Relaxed point defects in BeZnO2 (Pna21)

Each is one defect in a periodic cell, named by the atoms that it adds and removes. Nearby atoms may have rearranged, and its site needn't be the most stable one. Unless it was free, the lattice is the bulk crystal's, which may come from another functional.

O in place of one Be atom (Be31O65Zn32, charge +1, atomic moments summing to 0.9 μB), loosely relaxed in r2SCAN:
128
Lattice="0 5.9659 -9.5635 0 -5.9659 -9.5635 -10.0908 5.9659 0" pbc="T T T"
O -7.025 5.051 -17.173
O -9.883 6.54 -17.199
Zn -5.504 2.25 -16.754
Zn -2.995 0.741 -16.717
Be -7.92 3.731 -16.72
Be -0.415 -0.826 -16.645
O -2.79 3.545 -15.101
O -7.818 3.556 -15.105
O -5.306 5.397 -15.1
O -0.288 -0.605 -15.047
O -3.079 0.912 -14.763
O -5.598 2.063 -14.791
O -0.565 2.065 -14.772
O -8.135 6.875 -14.78
Be -7.194 2.244 -14.357
Zn -4.608 3.717 -14.357
Zn -7.115 5.237 -14.358
Zn -2.106 -0.755 -14.329
Be -4.69 0.747 -14.343
Be -2.177 2.234 -14.335
Zn -9.617 3.696 -14.349
Be -9.741 6.703 -14.339
O -4.791 0.576 -12.714
O -7.288 2.437 -12.735
O -2.263 2.419 -12.703
O -9.834 6.539 -12.706
O -4.785 6.544 -12.715
O -1.965 -0.921 -12.369
O -9.511 3.91 -12.392
O -4.469 3.915 -12.388
O -6.997 5.062 -12.392
O -1.944 5.066 -12.396
Zn -0.443 -3.699 -12.011
Be -2.899 -2.234 -11.958
Be -5.395 -0.747 -11.97
Be -0.353 -0.749 -11.952
Zn -7.974 0.734 -12.045
Zn -2.979 0.729 -11.97
Zn -0.455 2.237 -11.974
Zn -5.486 2.257 -11.972
Be -7.903 3.739 -11.965
Be -2.875 3.73 -11.961
Be -5.395 5.23 -11.96
Zn -8.023 6.692 -11.967
O -2.842 -2.389 -10.318
O -5.264 -0.558 -10.34
O -0.25 -0.572 -10.316
O -7.797 3.562 -10.327
O -2.743 3.57 -10.321
O -5.291 5.411 -10.322
O -7.825 9.529 -10.325
O -0.291 5.36 -10.193
O -0.705 -3.662 -10.096
O -7.779 0.912 -10.145
O -3.057 0.924 -10
O -5.528 2.105 -9.999
O -0.553 2.055 -10.001
O -8.124 6.885 -9.993
O -3.086 6.897 -10.011
O -5.611 8.038 -10.005
Be -2.239 -3.691 -9.564
Zn -4.629 -2.235 -9.568
Zn -7.055 -0.764 -9.569
Zn -2.064 -0.741 -9.584
O -9.783 0.429 -9.589
Be -4.66 0.757 -9.571
Be -2.16 2.232 -9.56
Be -7.129 2.274 -9.582
Zn -9.591 3.72 -9.576
Zn -4.573 3.748 -9.578
Zn -7.102 5.242 -9.578
Be -9.73 6.69 -9.565
Be -4.702 6.729 -9.569
Be -7.2 8.193 -9.573
Zn -2.229 5.24 -9.509
Zn -9.564 9.539 -9.498
O -2.303 -3.557 -7.929
O -4.795 0.566 -7.934
O -7.306 2.41 -7.947
O -2.269 2.411 -7.925
O -9.832 6.534 -7.924
O -4.79 6.539 -7.935
O -7.323 8.386 -7.938
O -4.507 -2.062 -7.603
O -1.967 -0.925 -7.601
O -9.529 3.901 -7.605
O -4.486 3.902 -7.609
O -1.981 5.042 -7.586
O -7.01 5.051 -7.607
O -9.555 9.86 -7.58
Zn -0.509 -3.647 -7.181
Be -2.908 -2.233 -7.174
Be -5.408 -0.743 -7.168
Be -0.359 -0.745 -7.177
Zn -7.993 0.748 -7.19
Zn -2.987 0.724 -7.199
Zn -5.492 2.249 -7.195
Zn -0.474 2.218 -7.168
Be -7.917 3.725 -7.184
Be -2.898 3.713 -7.159
Be -5.402 5.221 -7.176
Zn -8.016 6.699 -7.192
O -0.257 -0.581 -5.526
O -7.823 3.541 -5.55
O -2.791 3.541 -5.537
O -5.298 5.4 -5.546
O -3.084 0.916 -5.226
O -5.61 2.061 -5.223
O -0.558 2.056 -5.206
O -8.123 6.881 -5.219
Zn -2.095 -0.733 -4.839
Be -4.692 0.748 -4.787
Be -7.212 2.229 -4.788
Be -2.178 2.235 -4.781
Zn -9.624 3.691 -4.82
Zn -4.609 3.714 -4.804
Zn -7.109 5.222 -4.823
Be -9.723 6.713 -4.808
O -7.327 2.407 -3.151
O -2.273 2.42 -3.155
O -9.816 6.54 -3.141
O -7 5.023 -2.857
O -9.547 3.916 -2.818
O -4.494 3.897 -2.842
Be -0.371 -0.763 -2.633
Zn -2.977 0.754 -2.424
Zn -5.507 2.255 -2.42
Be -7.913 3.732 -2.405

O in place of one Be atom (Be31O65Zn32, charge -1, atomic moments summing to 0.9 μB), loosely relaxed in r2SCAN:
128
Lattice="0 5.9659 -9.5635 0 -5.9659 -9.5635 -10.0908 5.9659 0" pbc="T T T"
O -6.999 5.022 -17.159
O -9.858 6.469 -17.217
Zn -2.962 0.709 -16.734
Zn -5.501 2.239 -16.743
Be -7.924 3.717 -16.723
Be -0.365 -0.785 -16.65
O -7.809 3.536 -15.088
O -2.791 3.53 -15.11
O -5.293 5.379 -15.097
O -0.293 -0.645 -14.997
O -3.085 0.899 -14.769
O -5.599 2.055 -14.777
O -0.574 2.051 -14.797
O -8.131 6.881 -14.787
Zn -7.126 5.246 -14.403
Be -9.745 6.697 -14.364
Zn -2.106 -0.762 -14.328
Be -4.688 0.742 -14.333
Be -7.201 2.224 -14.328
Be -2.154 2.221 -14.35
Zn -9.603 3.687 -14.345
Zn -4.592 3.704 -14.347
O -4.785 0.573 -12.7
O -7.31 2.399 -12.708
O -2.262 2.397 -12.706
O -9.843 6.538 -12.697
O -4.78 6.528 -12.717
O -1.975 -0.941 -12.354
O -4.492 3.887 -12.387
O -1.985 5.032 -12.45
O -7.005 5.059 -12.424
O -9.517 3.89 -12.348
Zn -0.425 -3.738 -12.148
Be -0.362 -0.746 -11.957
Zn -2.977 0.734 -11.959
Zn -0.445 2.267 -11.956
Be -7.879 3.729 -11.96
Be -2.872 3.723 -11.951
Be -5.404 5.211 -11.974
Zn -8.028 6.697 -11.986
Be -2.915 -2.253 -11.95
Be -5.416 -0.741 -11.95
Zn -8.075 0.716 -11.886
Zn -5.516 2.235 -11.932
O -0.296 5.243 -10.432
O -0.936 -4.033 -10.268
O -2.869 -2.412 -10.309
O -5.276 -0.56 -10.325
O -0.271 -0.541 -10.315
O -7.689 3.603 -10.334
O -2.751 3.571 -10.319
O -5.296 5.402 -10.337
O -7.823 9.5 -10.323
O -7.804 0.939 -10.04
O -3.045 0.905 -9.989
O -5.477 2.12 -9.967
O -0.544 2.083 -9.988
O -3.162 6.846 -10
O -8.132 6.871 -9.998
O -5.622 8.022 -9.994
Zn -4.673 -2.227 -9.564
Zn -7.131 -0.753 -9.579
Zn -2.081 -0.767 -9.583
Be -4.661 0.754 -9.563
Be -7.101 2.249 -9.572
Be -2.147 2.254 -9.569
Zn -4.521 3.77 -9.567
Zn -7.043 5.284 -9.56
Zn -1.949 5.287 -9.552
Be -4.711 6.699 -9.563
Be -9.748 6.761 -9.563
Be -7.225 8.201 -9.568
Be -2.393 -3.749 -9.548
Zn -9.382 4.007 -9.515
Zn -9.626 9.75 -9.535
O -9.979 2.175 -9.435
O -2.309 -3.571 -7.949
O -4.783 0.553 -7.925
O -7.279 2.444 -7.925
O -2.273 2.405 -7.921
O -9.842 6.543 -7.926
O -4.79 6.534 -7.918
O -7.309 8.366 -7.927
O -4.495 -2.077 -7.604
O -1.96 -0.937 -7.611
O -4.489 3.905 -7.588
O -9.486 3.957 -7.557
O -1.978 5.023 -7.577
O -6.996 5.069 -7.599
O -9.534 9.821 -7.554
Zn -0.435 -3.731 -7.28
Zn -8.037 0.738 -7.294
Be -2.89 -2.257 -7.175
Be -5.408 -0.758 -7.168
Be -0.354 -0.741 -7.159
Zn -2.975 0.723 -7.206
Zn -5.484 2.237 -7.196
Zn -0.472 2.241 -7.173
Be -2.889 3.722 -7.163
Be -5.397 5.223 -7.155
Zn -8.029 6.701 -7.183
Be -7.888 3.737 -7.144
O -0.268 -0.572 -5.541
O -2.803 3.535 -5.526
O -7.794 3.554 -5.524
O -5.304 5.395 -5.524
O -3.083 0.904 -5.234
O -5.598 2.048 -5.223
O -0.565 2.053 -5.192
O -8.126 6.879 -5.226
Zn -9.64 3.683 -4.857
Zn -2.079 -0.754 -4.828
Be -4.686 0.733 -4.788
Be -7.211 2.216 -4.787
Be -2.193 2.222 -4.783
Zn -4.618 3.711 -4.798
Zn -7.118 5.239 -4.771
Be -9.724 6.684 -4.788
O -9.819 6.497 -3.177
O -7.292 2.394 -3.145
O -2.3 2.395 -3.147
O -9.51 3.861 -2.904
O -4.505 3.895 -2.833
O -7.009 5.035 -2.827
Be -0.36 -0.806 -2.417
Zn -2.969 0.692 -2.403
Zn -5.491 2.233 -2.408
Be -7.926 3.718 -2.406

Zn in place of one O atom (Be32O63Zn33, charge +2), loosely relaxed in r2SCAN:
128
Lattice="0 5.9659 -9.5635 0 -5.9659 -9.5635 -10.0908 5.9659 0" pbc="T T T"
O -7.051 5.088 -17.174
Zn -5.482 2.24 -16.761
Zn -2.97 0.76 -16.727
Be -7.906 3.74 -16.724
Be -0.483 -1.007 -16.517
O -2.76 3.528 -15.098
O -7.793 3.56 -15.106
O -5.294 5.386 -15.105
O -0.285 -0.606 -15.026
O -3.07 0.907 -14.767
O -5.584 2.056 -14.792
O -0.55 2.052 -14.711
O -8.134 6.852 -14.73
Be -7.16 2.263 -14.36
Zn -4.576 3.711 -14.372
Zn -2.119 -0.744 -14.295
Be -4.68 0.738 -14.345
Be -2.169 2.222 -14.312
Zn -9.56 3.718 -14.34
Zn -7.079 5.228 -14.326
Be -9.732 6.699 -14.283
O -4.793 0.563 -12.706
O -2.273 2.395 -12.685
O -7.25 2.48 -12.729
O -9.834 6.544 -12.663
O -4.786 6.534 -12.709
O -4.465 3.918 -12.397
O -9.49 3.954 -12.384
O -1.95 5.039 -12.382
O -6.993 5.068 -12.364
O -9.536 9.854 -12.359
O -1.96 -0.935 -12.347
Zn -0.553 -3.505 -12.16
Zn -7.738 0.732 -12.197
Be -5.379 -0.774 -11.958
Zn -5.429 2.274 -11.973
Be -2.884 3.71 -11.952
Be -2.916 -2.237 -11.932
Be -0.351 -0.719 -11.916
Zn -2.986 0.723 -11.942
Zn -0.474 2.227 -11.937
Be -7.888 3.76 -11.936
Be -5.393 5.225 -11.945
Zn -8.018 6.695 -11.932
Be -9.659 0.798 -10.791
O -2.77 -2.428 -10.304
O -5.309 -0.583 -10.323
O -0.252 -0.588 -10.282
O -2.787 3.522 -10.31
O -7.823 3.555 -10.311
O -5.285 5.385 -10.305
O -0.261 5.372 -10.258
O -7.826 9.52 -10.302
O -8.154 0.9 -10.173
O -0.517 -3.962 -10.132
O -3.08 0.895 -9.976
O -5.612 2.043 -10.016
O -0.559 2.042 -9.968
O -8.124 6.879 -9.962
O -3.061 6.866 -9.995
O -5.597 8.024 -9.987
Be -2.173 -3.744 -9.586
Zn -4.592 -2.252 -9.576
Zn -7.107 -0.733 -9.581
Be -4.691 0.729 -9.562
Be -7.209 2.234 -9.603
Zn -9.628 3.705 -9.56
Zn -4.613 3.693 -9.574
Zn -7.1 5.234 -9.566
Zn -2.158 5.18 -9.58
Be -4.685 6.706 -9.556
Zn -2.062 -0.75 -9.548
Be -2.167 2.209 -9.542
Be -9.723 6.69 -9.528
Be -7.198 8.195 -9.547
Zn -9.611 9.596 -9.542
Zn -9.88 0.635 -8.649
O -7.32 2.38 -7.959
O -2.185 -3.568 -7.938
O -4.797 0.561 -7.931
O -2.256 2.401 -7.903
O -9.81 6.526 -7.879
O -4.763 6.525 -7.922
O -7.309 8.386 -7.908
O -4.472 -2.075 -7.608
O -1.946 -0.92 -7.571
O -9.53 3.899 -7.591
O -4.481 3.88 -7.609
O -7 5.037 -7.588
O -1.941 5.052 -7.598
O -9.564 9.855 -7.557
Be -2.858 -2.245 -7.169
Be -5.406 -0.745 -7.174
Zn -2.997 0.716 -7.194
Zn -5.514 2.23 -7.192
Be -7.919 3.708 -7.182
Be -2.906 3.694 -7.16
Be -5.381 5.207 -7.171
Zn -7.992 6.699 -7.161
Zn -0.409 -3.699 -7.062
Be -0.343 -0.75 -7.14
Zn -8.081 0.768 -7.106
Zn -0.474 2.181 -7.136
O -0.236 -0.567 -5.461
O -7.831 3.508 -5.544
O -2.766 3.548 -5.535
O -5.269 5.378 -5.538
O -3.076 0.904 -5.222
O -5.605 2.053 -5.218
O -0.532 2.058 -5.126
O -8.108 6.866 -5.138
Zn -7.075 5.162 -4.864
Zn -2.087 -0.751 -4.813
Be -4.687 0.738 -4.782
Be -7.203 2.212 -4.759
Be -2.201 2.222 -4.787
Zn -9.615 3.701 -4.768
Zn -4.586 3.69 -4.791
Be -9.702 6.715 -4.776
O -2.343 2.403 -3.157
O -7.316 2.392 -3.13
O -6.973 4.978 -2.868
O -9.779 6.589 -2.877
O -4.486 3.89 -2.819
Be -0.399 -0.852 -2.416
Zn -2.994 0.717 -2.408
Zn -5.5 2.236 -2.401
Be -7.915 3.7 -2.379

Zn in place of one O atom (Be32O63Zn33, charge +4), loosely relaxed in r2SCAN:
128
Lattice="0 5.9659 -9.5635 0 -5.9659 -9.5635 -10.0908 5.9659 0" pbc="T T T"
Zn -0.579 0.771 -18.194
O -7.027 5.039 -17.205
Zn -5.502 2.234 -16.766
Zn -3.058 0.787 -16.673
Be -7.894 3.711 -16.722
Be -0.44 -1.098 -16.454
O -2.731 3.523 -15.122
O -7.782 3.558 -15.106
O -5.293 5.381 -15.117
O -0.253 -0.617 -15.023
O -3.066 0.908 -14.752
O -5.574 2.052 -14.8
O -8.132 6.844 -14.765
O -0.536 2.055 -14.709
Be -7.152 2.256 -14.36
Zn -4.577 3.705 -14.372
Zn -2.101 -0.73 -14.285
Be -4.687 0.737 -14.329
Be -2.175 2.212 -14.281
Zn -9.522 3.706 -14.291
Zn -7.065 5.207 -14.295
Be -9.715 6.696 -14.29
O -4.795 0.565 -12.703
O -2.269 2.396 -12.684
O -7.256 2.477 -12.734
O -9.828 6.547 -12.679
O -4.798 6.542 -12.731
O -1.96 -0.923 -12.356
O -9.498 3.945 -12.351
O -4.471 3.915 -12.41
O -1.96 5.046 -12.366
O -6.996 5.069 -12.355
O -9.546 9.868 -12.312
Zn -0.521 -3.551 -12.163
Zn -7.754 0.737 -12.174
Be -5.383 -0.769 -11.959
Zn -5.443 2.269 -11.971
Be -2.899 3.701 -11.971
Be -5.393 5.23 -11.958
Be -2.913 -2.22 -11.948
Be -0.353 -0.71 -11.919
Zn -2.992 0.727 -11.931
Zn -0.47 2.221 -11.92
Be -7.882 3.754 -11.929
Zn -8.023 6.699 -11.926
Be -9.595 0.767 -10.655
O -2.792 -2.391 -10.318
O -5.308 -0.575 -10.328
O -0.258 -0.555 -10.287
O -2.825 3.484 -10.322
O -7.803 3.554 -10.309
O -5.273 5.391 -10.319
O -7.828 9.508 -10.303
O -0.298 5.388 -10.22
O -8.118 0.897 -10.131
O -0.498 -3.923 -10.04
O -3.085 0.9 -9.96
O -5.623 2.039 -9.999
O -0.566 2.067 -9.951
O -8.125 6.877 -9.963
O -3.061 6.892 -10.011
O -5.602 8.021 -9.992
Zn -2.255 5.143 -9.704
Be -2.248 -3.679 -9.635
Zn -4.631 -2.244 -9.598
Zn -7.119 -0.743 -9.623
Zn -2.059 -0.727 -9.571
Be -4.698 0.729 -9.566
Be -7.228 2.214 -9.616
Zn -4.656 3.688 -9.605
Zn -9.59 3.769 -9.596
Zn -7.092 5.242 -9.579
Be -4.698 6.713 -9.57
Be -7.205 8.19 -9.551
Zn -9.612 9.637 -9.55
Be -2.17 2.203 -9.549
Be -9.721 6.719 -9.534
O -2.18 -3.589 -7.963
O -7.393 2.355 -7.952
O -4.808 0.565 -7.924
O -2.255 2.423 -7.894
O -4.768 6.513 -7.935
O -9.807 6.562 -7.878
O -7.31 8.37 -7.911
O -1.624 5.456 -7.718
O -4.47 -2.084 -7.62
O -1.936 -0.933 -7.581
O -4.489 3.872 -7.618
O -9.517 3.959 -7.619
O -6.994 5.018 -7.595
O -9.535 9.869 -7.555
Be -2.916 -2.205 -7.18
Be -5.385 -0.768 -7.18
Zn -3.001 0.688 -7.205
Zn -5.541 2.238 -7.215
Be -7.928 3.722 -7.172
Be -5.399 5.208 -7.168
Zn -7.975 6.686 -7.172
Be -0.335 -0.677 -7.145
Zn -7.768 0.727 -7.058
Zn -0.459 2.2 -7.134
Be -3.085 3.449 -7.081
Zn -0.637 -3.232 -6.872
O -2.761 3.565 -5.558
O -0.234 -0.573 -5.463
O -7.841 3.517 -5.547
O -5.266 5.38 -5.544
O -3.07 0.916 -5.237
O -5.611 2.062 -5.247
O -8.108 6.866 -5.151
O -0.522 2.065 -5.128
Zn -2.084 -0.742 -4.793
Be -4.692 0.742 -4.798
Be -7.207 2.226 -4.761
Be -2.181 2.222 -4.782
Zn -4.609 3.701 -4.766
Zn -7.07 5.174 -4.846
Be -9.688 6.721 -4.817
Zn -9.563 3.731 -4.674
O -2.322 2.418 -3.159
O -7.329 2.394 -3.145
O -6.978 4.982 -2.863
O -4.487 3.888 -2.821
O -9.776 6.596 -2.802
Be -0.403 -0.82 -2.379
Zn -3.012 0.733 -2.442
Zn -5.517 2.237 -2.403
Be -7.914 3.702 -2.369

Zn in place of one O atom (Be32O63Zn33, charge +3, atomic moments summing to 0.7 μB), loosely relaxed in r2SCAN:
128
Lattice="0 5.9659 -9.5635 0 -5.9659 -9.5635 -10.0908 5.9659 0" pbc="T T T"
O -7.037 5.06 -17.201
Zn -5.49 2.237 -16.765
Zn -3 0.743 -16.718
Be -7.904 3.727 -16.725
Be -0.527 -1.083 -16.495
O -0.284 -0.598 -15.053
O -2.754 3.527 -15.107
O -7.799 3.56 -15.107
O -5.303 5.379 -15.11
O -3.072 0.91 -14.766
O -5.587 2.056 -14.794
O -0.544 2.052 -14.727
O -8.131 6.844 -14.733
Be -7.161 2.259 -14.358
Zn -4.576 3.706 -14.37
Zn -2.123 -0.736 -14.286
Be -4.683 0.738 -14.343
Be -2.179 2.22 -14.306
Zn -9.557 3.722 -14.324
Zn -7.07 5.205 -14.295
Be -9.731 6.697 -14.295
O -4.794 0.563 -12.706
O -2.27 2.396 -12.688
O -7.257 2.473 -12.721
O -9.834 6.541 -12.679
O -4.793 6.533 -12.72
O -1.96 -0.934 -12.35
O -4.466 3.915 -12.399
O -9.494 3.951 -12.372
O -1.951 5.039 -12.383
O -6.996 5.063 -12.351
O -9.541 9.853 -12.349
Zn -7.749 0.727 -12.199
Zn -0.555 -3.502 -12.149
Be -5.374 -0.776 -11.961
Zn -5.431 2.271 -11.973
Be -2.886 3.71 -11.953
Be -2.916 -2.237 -11.936
Be -0.355 -0.713 -11.919
Zn -2.987 0.724 -11.94
Zn -0.475 2.217 -11.935
Be -7.888 3.755 -11.928
Be -5.391 5.226 -11.946
Zn -8.023 6.695 -11.931
Be -9.676 0.786 -10.788
O -2.758 -2.432 -10.309
O -5.297 -0.587 -10.326
O -0.259 -0.578 -10.286
O -7.822 3.547 -10.305
O -2.789 3.522 -10.313
O -5.288 5.384 -10.309
O -7.828 9.505 -10.308
O -0.266 5.376 -10.235
O -0.509 -3.97 -10.074
O -8.177 0.888 -10.111
O -3.083 0.899 -9.973
O -5.62 2.04 -10.01
O -0.562 2.038 -9.967
O -8.124 6.872 -9.964
O -3.066 6.868 -10.001
O -5.598 8.021 -9.99
Be -2.183 -3.751 -9.59
Zn -4.585 -2.262 -9.587
Zn -7.093 -0.762 -9.621
Zn -2.07 -0.746 -9.562
Be -4.69 0.728 -9.564
Be -7.206 2.236 -9.603
Zn -9.624 3.733 -9.587
Zn -4.615 3.695 -9.59
Zn -7.096 5.235 -9.566
Zn -2.166 5.184 -9.595
Be -4.689 6.704 -9.56
Be -7.198 8.185 -9.55
Zn -9.616 9.588 -9.569
Be -2.168 2.212 -9.547
Be -9.72 6.693 -9.532
Zn -9.796 0.676 -8.67
O -2.203 -3.586 -7.941
O -4.804 0.561 -7.929
O -7.343 2.365 -7.949
O -2.247 2.409 -7.903
O -9.807 6.533 -7.879
O -4.774 6.525 -7.926
O -7.321 8.376 -7.909
O -4.472 -2.079 -7.615
O -1.946 -0.926 -7.579
O -9.53 3.907 -7.606
O -4.476 3.886 -7.617
O -7 5.024 -7.585
O -1.927 5.073 -7.61
O -9.556 9.895 -7.582
Be -2.884 -2.233 -7.173
Be -5.385 -0.759 -7.176
Zn -2.997 0.72 -7.198
Zn -5.482 2.247 -7.197
Be -7.925 3.717 -7.174
Be -2.91 3.691 -7.164
Be -5.384 5.208 -7.173
Zn -7.986 6.689 -7.156
Be -0.35 -0.726 -7.14
Zn -0.466 2.181 -7.139
Zn -0.525 -3.522 -7.016
Zn -7.844 0.748 -7.044
O -0.237 -0.567 -5.463
O -7.843 3.505 -5.545
O -2.76 3.557 -5.542
O -5.27 5.376 -5.54
O -3.077 0.908 -5.227
O -5.61 2.054 -5.23
O -0.526 2.065 -5.131
O -8.107 6.862 -5.133
Zn -7.07 5.159 -4.855
Zn -2.092 -0.748 -4.811
Be -4.689 0.735 -4.791
Be -7.2 2.222 -4.752
Be -2.197 2.224 -4.792
Zn -4.583 3.691 -4.788
Be -9.7 6.718 -4.781
Zn -9.608 3.715 -4.738
O -2.338 2.401 -3.159
O -7.319 2.39 -3.134
O -6.978 4.98 -2.858
O -9.786 6.594 -2.858
O -4.486 3.885 -2.822
Be -0.407 -0.857 -2.413
Zn -3.003 0.714 -2.413
Zn -5.502 2.233 -2.401
Be -7.916 3.695 -2.379

Be in place of one O atom (Be33O63Zn32, charge +2), loosely relaxed in r2SCAN:
128
Lattice="0 5.9659 -9.5635 0 -5.9659 -9.5635 -10.0908 5.9659 0" pbc="T T T"
Be -0.218 -0.496 -17.79
O -7.075 5.124 -17.174
Zn -5.516 2.271 -16.774
Zn -2.987 0.801 -16.737
Be -7.909 3.796 -16.71
Be -0.756 -1.35 -16.118
O -7.818 3.575 -15.109
O -2.772 3.561 -15.101
O -5.29 5.418 -15.112
O -0.334 -0.688 -14.852
O -3.098 0.94 -14.788
O -0.57 2.01 -14.791
O -5.6 2.078 -14.803
O -8.158 6.87 -14.794
Be -4.701 0.766 -14.355
Be -2.158 2.245 -14.362
Be -7.18 2.253 -14.364
Zn -4.594 3.733 -14.387
Zn -7.102 5.275 -14.381
Be -9.738 6.69 -14.296
Zn -2.195 -0.657 -14.172
Zn -9.52 3.639 -14.201
O -4.78 0.594 -12.716
O -2.26 2.426 -12.715
O -7.299 2.452 -12.728
O -9.814 6.548 -12.66
O -4.78 6.567 -12.721
O -4.469 3.923 -12.407
O -6.99 5.071 -12.397
O -1.945 5.088 -12.372
O -1.97 -0.879 -12.283
O -9.509 3.914 -12.304
Zn -7.95 0.748 -12.057
Zn -0.464 -3.676 -11.987
Be -5.39 -0.732 -11.972
Zn -0.463 2.235 -11.99
Zn -5.489 2.278 -11.988
Be -2.888 3.729 -11.983
Be -5.388 5.243 -11.971
Zn -7.992 6.716 -11.97
Be -2.882 -2.211 -11.922
Be -0.341 -0.726 -11.902
Zn -3 0.785 -11.917
Be -7.888 3.76 -11.925
O -2.774 -2.409 -10.3
O -5.291 -0.553 -10.336
O -0.237 -0.569 -10.282
O -2.777 3.543 -10.33
O -7.785 3.583 -10.303
O -5.271 5.416 -10.328
O -7.791 9.554 -10.338
O -8.086 0.958 -10.08
O -0.524 -3.866 -10.026
O -3.07 0.929 -9.963
O -0.56 2.047 -9.985
O -5.584 2.078 -10.014
O -8.112 6.909 -9.993
O -3.068 6.926 -10.023
O -5.598 8.053 -9.995
Be -9.615 0.924 -9.766
Zn -2.198 5.249 -9.755
O -0.208 5.439 -9.8
Zn -9.572 9.551 -9.693
Be -2.145 -3.699 -9.555
Zn -4.587 -2.222 -9.579
Zn -7.083 -0.7 -9.579
Zn -2.054 -0.731 -9.573
Be -4.682 0.758 -9.567
Be -2.166 2.234 -9.56
Be -7.172 2.268 -9.572
Zn -4.616 3.723 -9.595
Zn -7.084 5.261 -9.583
Be -9.704 6.688 -9.558
Be -4.687 6.741 -9.575
Be -7.191 8.224 -9.57
Zn -9.585 3.756 -9.536
O -2.185 -3.557 -7.923
O -4.795 0.582 -7.938
O -7.317 2.397 -7.943
O -2.246 2.434 -7.92
O -9.795 6.501 -7.921
O -4.771 6.553 -7.935
O -7.363 8.438 -7.933
O -4.486 -2.058 -7.61
O -1.956 -0.9 -7.597
O -9.541 3.859 -7.575
O -4.47 3.903 -7.619
O -6.994 5.055 -7.611
O -1.79 5.165 -7.625
O -9.666 10.005 -7.542
Zn -0.328 -3.954 -7.278
Zn -8.314 0.764 -7.265
Be -2.842 -2.237 -7.174
Be -0.349 -0.793 -7.162
Be -5.422 -0.715 -7.177
Zn -3.003 0.72 -7.202
Zn -0.46 2.126 -7.205
Zn -5.552 2.227 -7.188
Be -7.924 3.715 -7.186
Be -2.958 3.654 -7.184
Be -5.391 5.231 -7.178
Zn -7.982 6.713 -7.192
O -2.682 3.629 -5.587
O -0.252 -0.58 -5.506
O -7.816 3.548 -5.548
O -5.278 5.397 -5.546
O -3.063 0.967 -5.227
O -5.591 2.085 -5.224
O -0.518 2.085 -5.239
O -8.108 6.89 -5.216
Zn -2.102 -0.717 -4.86
Zn -9.643 3.64 -4.899
Be -4.686 0.77 -4.794
Be -7.219 2.228 -4.803
Be -2.131 2.268 -4.801
Zn -4.581 3.719 -4.811
Zn -7.099 5.211 -4.839
Be -9.702 6.71 -4.809
O -7.315 2.424 -3.161
O -2.245 2.468 -3.174
O -9.821 6.559 -3.135
O -6.993 5.052 -2.861
O -9.548 3.919 -2.82
O -4.469 3.912 -2.841
Be -0.368 -0.771 -2.722
Zn -2.986 0.81 -2.457
Zn -5.511 2.274 -2.413
Be -7.898 3.749 -2.426
